Relaxed point defects in In7AlSb8 (F-43m)

Each is one defect in a periodic cell, named by the atoms that it adds and removes. Nearby atoms may have rearranged, and its site needn't be the most stable one. Unless it was free, the lattice is the bulk crystal's, which may come from another functional.

One interstitial Au atom (Al8AuIn56Sb64, charge +1), relaxed in r2SCAN+rVV10:
129
Lattice="-12.9466 0 12.9466 0 12.9466 12.9466 -12.9466 12.9466 0" pbc="T T T"
In -3.207 3.202 0.021
In -6.453 6.452 0.012
In -12.931 12.925 0.007
Sb -1.592 1.578 1.648
Sb -4.836 4.827 1.625
Sb -8.072 8.066 1.629
Sb -11.3 11.299 1.602
In -9.677 6.433 3.249
In -6.439 9.675 3.245
In -9.69 12.898 3.25
In -6.456 3.215 3.251
In -3.22 6.447 3.251
In -12.898 9.694 3.252
In -16.164 12.904 3.261
In -12.92 16.158 3.258
Sb -4.824 1.597 4.867
Sb -1.602 4.82 4.872
Sb -8.007 4.883 4.927
Sb -4.882 8.011 4.921
Sb -11.292 8.064 4.865
Sb -8.069 11.286 4.867
Sb -14.453 11.367 4.919
Sb -11.362 14.462 4.906
In -9.663 3.201 6.485
In -12.888 6.429 6.48
Al -6.452 6.457 6.486
In -9.686 9.68 6.506
In -3.202 9.66 6.487
In -19.382 12.922 6.481
Al -12.916 12.929 6.502
In -6.436 12.885 6.477
In -16.156 16.149 6.506
In -12.927 19.378 6.485
In -15.986 9.727 6.61
In -9.722 15.986 6.607
Sb -4.889 4.883 8.043
Sb -8.051 1.578 8.116
Sb -11.29 4.811 8.109
Sb -8.017 8.009 8.057
Sb -1.588 8.042 8.12
Sb -17.767 11.295 8.1
Sb -4.821 11.283 8.106
Sb -11.36 11.352 8.054
Sb -14.484 14.481 8.066
Sb -11.297 17.761 8.098
Sb -14.476 8 8.173
Sb -8.013 14.462 8.176
In -9.689 6.453 9.723
In -6.461 9.682 9.722
In -16.15 12.92 9.733
In -12.92 16.149 9.732
In -19.377 16.16 9.722
In -6.436 16.177 9.744
In -16.164 19.366 9.729
In -9.689 19.399 9.712
In -12.881 9.684 9.759
In -9.691 12.863 9.766
Sb -11.326 1.588 11.314
Sb -8.066 4.827 11.335
Sb -17.788 8.074 11.337
Sb -4.835 8.06 11.333
Sb -1.596 11.32 11.318
Sb -11.298 14.53 11.349
Sb -8.078 17.786 11.342
Sb -14.496 4.875 11.401
Sb -11.336 8.003 11.419
Sb -14.535 11.295 11.351
Sb -8 11.33 11.429
Sb -20.956 11.355 11.38
Sb -17.827 14.486 11.396
Sb -4.877 14.495 11.393
Sb -14.474 17.829 11.402
Sb -11.356 20.963 11.38
In -9.733 3.236 12.928
In -3.244 9.725 12.93
Al -19.401 12.922 12.946
In -16.06 16.062 12.936
Al -12.95 6.462 12.952
In -16.168 9.685 12.966
In -9.663 9.657 12.988
In -12.901 12.897 12.967
Al -6.459 12.951 12.954
In -9.691 16.164 12.967
In -19.401 19.393 12.953
Al -12.918 19.409 12.952
Sb -11.398 4.884 14.505
Sb -14.507 8.015 14.527
Sb -17.849 11.358 14.513
Sb -4.895 11.386 14.507
Sb -21.033 14.472 14.468
Sb -8.023 14.499 14.527
Sb -17.738 17.743 14.509
Sb -11.362 17.846 14.515
Sb -14.478 21.032 14.477
Sb -8.047 8.035 14.62
Sb -11.292 11.283 14.592
Sb -14.503 14.495 14.627
In -19.458 16.067 16.147
In -9.746 6.442 16.182
In -12.959 9.695 16.194
In -6.453 9.733 16.181
In -16.182 12.89 16.204
In -9.701 12.949 16.193
In -12.9 16.181 16.2
In -16.066 19.464 16.164
Au -18.654 18.648 17.065
Sb -11.336 8.075 17.81
Sb -8.08 11.328 17.811
Sb -17.794 14.537 17.807
Sb -14.543 17.789 17.813
Sb -14.5 11.358 17.881
Sb -11.359 14.504 17.872
Sb -21.121 17.79 17.929
Sb -17.788 21.128 17.931
In -9.725 9.718 19.414
Al -12.95 12.955 19.422
In -16.206 16.196 19.422
Al -19.44 19.438 19.453
Sb -11.388 11.383 20.979
Sb -14.527 14.518 20.971
Sb -17.871 17.856 20.989
Sb -21.009 20.997 20.985
In -16.169 12.944 22.652
In -12.955 16.162 22.653
In -16.188 19.365 22.69
In -25.861 22.637 22.659
In -19.405 22.625 22.654
In -22.639 25.852 22.66
In -22.621 22.625 25.88
